Relaxed crystal structures

Ni2NbAl (Fm-3m), relaxed in r2SCAN:
{"group": "Fm-3m", "cell": {"a": 5.948}, "sites": [["Ni", "8c", 0.25, 0.25, 0.25], ["Nb", "4a", 0, 0, 0], ["Al", "4b", 0.5, 0.5, 0.5]]}

NbMo2Al (P42/mmc), relaxed in r2SCAN:
{"group": "P4_2/mmc", "cell": {"a": 5.025, "c": 5.019}, "sites": [["Nb", "2e", 0, 0, 0.25], ["Al", "2c", 0, 0.5, 0], ["Mo", "4k", 0.2496, 0.5, 0.5]]}

NbMoC2 (R-3m), relaxed in r2SCAN:
{"group": "R-3m", "cell": {"a": 3.131, "c": 15.246}, "sites": [["Nb", "3a", 0, 0, 0], ["Mo", "3b", 0, 0, 0.5], ["C", "6c", 0, 0, 0.2489]]}

NbMoB2 (Amm2), relaxed in r2SCAN:
{"group": "Amm2", "cell": {"a": 3.121, "b": 3.226, "c": 8.604}, "sites": [["Nb", "2a", 0, 0, 0.146], ["B", "2a", 0, 0, 0.4395], ["Mo", "2b", 0.5, 0, 0.8557], ["B", "2b", 0.5, 0, 0.5566]]}

NbMoIr2 (Pmm2), relaxed in r2SCAN:
{"group": "Pmm2", "cell": {"a": 4.513, "b": 2.794, "c": 4.852}, "sites": [["Nb", "1b", 0, 0.5, 0.82], ["Ir", "1a", 0, 0, 0.3181], ["Mo", "1d", 0.5, 0.5, 0.1817], ["Ir", "1c", 0.5, 0, 0.6796]]}

NbRhIr2 (P4/mmm), relaxed in r2SCAN:
{"group": "P4/mmm", "cell": {"a": 3.896, "c": 3.873}, "sites": [["Nb", "1a", 0, 0, 0], ["Rh", "1c", 0.5, 0.5, 0], ["Ir", "2e", 0, 0.5, 0.5]]}

NbOsIr2 (P4/mmm), relaxed in r2SCAN:
{"group": "P4/mmm", "cell": {"a": 3.896, "c": 3.906}, "sites": [["Nb", "1a", 0, 0, 0], ["Os", "1c", 0.5, 0.5, 0], ["Ir", "2e", 0, 0.5, 0.5]]}

NbOs2Ir (P4/mmm), relaxed in r2SCAN:
{"group": "P4/mmm", "cell": {"a": 3.897, "c": 3.912}, "sites": [["Nb", "1a", 0, 0, 0], ["Ir", "1c", 0.5, 0.5, 0], ["Os", "2e", 0, 0.5, 0.5]]}

NbReOs2 (Cmcm), relaxed in r2SCAN:
{"group": "Cmcm", "cell": {"a": 5.69, "b": 9.533, "c": 4.466}, "sites": [["Nb", "4c", 0, 0.3519, 0.25], ["Re", "4c", 0, 0.8343, 0.25], ["Os", "8g", 0.2398, 0.0929, 0.25]]}

NbReOs2 (P4/mmm), relaxed in r2SCAN:
{"group": "P4/mmm", "cell": {"a": 3.941, "c": 3.891}, "sites": [["Nb", "1a", 0, 0, 0], ["Re", "1c", 0.5, 0.5, 0], ["Os", "2e", 0, 0.5, 0.5]]}

NbOs2Ir (Cmcm), no spin, relaxed in r2SCAN:
{"group": "Cmcm", "cell": {"a": 5.525, "b": 9.635, "c": 8.928}, "sites": [["Nb", "4a", 0, 0, 0], ["Nb", "4c", 0, 0.3354, 0.25], ["Ir", "4b", 0, 0.5, 0], ["Ir", "4c", 0, 0.834, 0.25], ["Os", "8d", 0.25, 0.25, 0], ["Os", "8g", 0.2478, 0.088, 0.25]]}

HfNbOs2 (Fm-3m), relaxed in r2SCAN:
{"group": "Fm-3m", "cell": {"a": 6.413}, "sites": [["Os", "8c", 0.25, 0.25, 0.25], ["Nb", "4a", 0, 0, 0], ["Hf", "4b", 0.5, 0.5, 0.5]]}

NbOs2Ir (R-3m), no spin, relaxed in r2SCAN:
{"group": "R-3m", "cell": {"a": 5.549, "c": 20.076}, "sites": [["Nb", "3a", 0, 0, 0], ["Nb", "6c", 0, 0, 0.2199], ["Ir", "9e", 0.5, 0, 0], ["Os", "18h", 0.4986, 0.5014, 0.2208]]}

NbOs2Ir (Cmcm), relaxed in r2SCAN:
{"group": "Cmcm", "cell": {"a": 5.525, "b": 9.635, "c": 8.928}, "sites": [["Nb", "4a", 0, 0, 0], ["Nb", "4c", 0, 0.3354, 0.25], ["Ir", "4b", 0, 0.5, 0], ["Ir", "4c", 0, 0.834, 0.25], ["Os", "8d", 0.25, 0.25, 0], ["Os", "8g", 0.2478, 0.088, 0.25]]}
